Relaxed structures: Im-3m Ta(100) on Fm-3m BaTe(100)

9 cells of Ta(100) on 4 of BaTe(100), with [010] along [011]; the film is strained by +0.5% and +0.5% in the plane and −0.6% along its normal. The learned potential PET-MAD placed the film on the substrate, for up to three pairs of terminations. DFT then relaxed up to 6 Å on each side of the interface, with the rest of the substrate held and the rest of the film rigid, and the same atoms of each slab alone.

The interface (Ba24Ta63Te24), relaxed in r2SCAN+rVV10:
111
Lattice="9.9285 0 0 0 9.9285 0 0 0 43.2" pbc="T T F"
Te 0.005 0.005 6.668
Te 4.969 0.005 6.668
Ba 2.488 2.485 6.747
Ba 7.453 2.485 6.747
Te 0.005 4.969 6.668
Te 4.969 4.969 6.668
Ba 2.488 7.449 6.747
Ba 7.453 7.449 6.747
Ba 0.006 0.006 10.148
Ba 4.971 0.006 10.148
Ba 0.006 4.97 10.148
Ba 4.971 4.97 10.148
Te 2.486 2.489 10.169
Te 7.45 2.489 10.169
Te 2.486 7.453 10.169
Te 7.45 7.453 10.169
Te 0 0 13.67
Te 4.964 0 13.67
Ba 2.482 2.482 13.67
Ba 7.446 2.482 13.67
Te 0 4.964 13.67
Te 4.964 4.964 13.67
Ba 2.482 7.446 13.67
Ba 7.446 7.446 13.67
Ba 0 0 17.181
Ba 4.964 0 17.181
Te 2.482 2.482 17.181
Te 7.446 2.482 17.181
Ba 0 4.964 17.181
Ba 4.964 4.964 17.181
Te 2.482 7.446 17.181
Te 7.446 7.446 17.181
Ba 7.44 2.476 20.612
Ba 2.477 2.476 20.702
Te 0.006 4.97 20.658
Te 4.947 4.97 20.659
Ba 2.477 7.441 20.677
Ba 7.44 7.441 20.702
Te 0.006 9.911 20.66
Te 4.947 9.911 20.661
Te 7.434 2.47 24.007
Ba 4.984 0.018 24.099
Ba 9.888 0.02 24.094
Ba 4.983 4.923 24.094
Ba 9.886 4.922 24.089
Te 2.47 2.47 24.292
Te 7.434 7.433 24.292
Te 2.465 7.43 24.831
Ta 7.429 2.466 26.934
Ta 0.987 2.471 27
Ta 3.935 2.468 27.001
Ta 7.432 5.953 27
Ta 7.436 8.9 27.002
Ta 0.931 5.896 27.135
Ta 3.984 5.894 27.136
Ta 0.923 8.946 27.137
Ta 3.984 8.954 27.137
Ta 5.77 0.806 28.395
Ta 9.082 0.807 28.4
Ta 5.77 4.119 28.4
Ta 9.082 4.119 28.405
Ta 2.459 0.803 28.581
Ta 2.461 4.122 28.589
Ta 5.767 7.427 28.582
Ta 9.084 7.425 28.592
Ta 2.461 7.427 28.754
Ta 7.424 2.462 30.078
Ta 0.759 2.461 30.162
Ta 4.165 2.461 30.162
Ta 0.753 5.718 30.216
Ta 4.172 5.719 30.213
Ta 7.423 5.724 30.163
Ta 0.753 9.138 30.213
Ta 4.172 9.137 30.209
Ta 7.423 9.131 30.162
Ta 2.461 0.807 31.849
Ta 5.77 0.807 31.849
Ta 9.08 0.807 31.849
Ta 2.461 4.117 31.849
Ta 5.77 4.117 31.849
Ta 9.08 4.117 31.849
Ta 2.461 7.426 31.849
Ta 5.77 7.426 31.849
Ta 9.08 7.426 31.849
Ta 0.804 2.46 33.517
Ta 4.114 2.46 33.517
Ta 7.423 2.46 33.517
Ta 0.804 5.769 33.517
Ta 4.114 5.769 33.517
Ta 7.423 5.769 33.517
Ta 0.804 9.079 33.517
Ta 4.114 9.079 33.517
Ta 7.423 9.079 33.517
Ta 2.457 0.804 35.178
Ta 5.766 0.804 35.178
Ta 9.075 0.804 35.178
Ta 2.457 4.114 35.178
Ta 5.766 4.114 35.178
Ta 9.075 4.114 35.178
Ta 2.457 7.423 35.178
Ta 5.766 7.423 35.178
Ta 9.075 7.423 35.178
Ta 0.8 2.461 36.605
Ta 4.109 2.461 36.605
Ta 7.419 2.461 36.605
Ta 0.8 5.77 36.605
Ta 4.109 5.77 36.605
Ta 7.419 5.77 36.605
Ta 0.8 9.08 36.605
Ta 4.109 9.08 36.605
Ta 7.419 9.08 36.605

The strained slab of Im-3m Ta(100) alone (Ta63), relaxed in r2SCAN+rVV10:
63
Lattice="9.9285 0 0 0 9.9285 0 0 0 23.04" pbc="T T F"
Ta 0.806 2.464 6.734
Ta 4.116 2.463 6.734
Ta 7.425 2.464 6.733
Ta 0.806 5.773 6.734
Ta 4.116 5.773 6.734
Ta 7.425 5.773 6.734
Ta 0.806 9.083 6.734
Ta 4.116 9.083 6.734
Ta 7.425 9.083 6.734
Ta 2.461 0.809 8.187
Ta 5.771 0.809 8.187
Ta 9.08 0.809 8.187
Ta 2.461 4.118 8.187
Ta 5.771 4.118 8.187
Ta 9.08 4.118 8.187
Ta 2.461 7.428 8.187
Ta 5.771 7.428 8.187
Ta 9.08 7.428 8.187
Ta 0.807 2.464 9.831
Ta 4.116 2.464 9.831
Ta 7.426 2.464 9.831
Ta 0.807 5.773 9.831
Ta 4.116 5.773 9.831
Ta 7.426 5.773 9.831
Ta 0.807 9.083 9.831
Ta 4.116 9.083 9.831
Ta 7.426 9.083 9.831
Ta 2.461 0.808 11.517
Ta 5.771 0.808 11.517
Ta 9.08 0.808 11.517
Ta 2.461 4.118 11.517
Ta 5.771 4.118 11.517
Ta 9.08 4.118 11.517
Ta 2.461 7.427 11.517
Ta 5.771 7.427 11.517
Ta 9.08 7.427 11.517
Ta 0.804 2.461 13.185
Ta 4.114 2.461 13.185
Ta 7.423 2.461 13.185
Ta 0.804 5.77 13.185
Ta 4.114 5.77 13.185
Ta 7.423 5.77 13.185
Ta 0.804 9.08 13.185
Ta 4.114 9.08 13.185
Ta 7.423 9.08 13.185
Ta 2.457 0.805 14.846
Ta 5.766 0.805 14.846
Ta 9.076 0.805 14.846
Ta 2.457 4.115 14.846
Ta 5.766 4.115 14.846
Ta 9.076 4.115 14.846
Ta 2.457 7.424 14.846
Ta 5.766 7.424 14.846
Ta 9.076 7.424 14.846
Ta 0.8 2.462 16.273
Ta 4.11 2.462 16.273
Ta 7.419 2.462 16.273
Ta 0.8 5.771 16.273
Ta 4.11 5.771 16.273
Ta 7.419 5.771 16.273
Ta 0.8 9.081 16.273
Ta 4.11 9.081 16.273
Ta 7.419 9.081 16.273
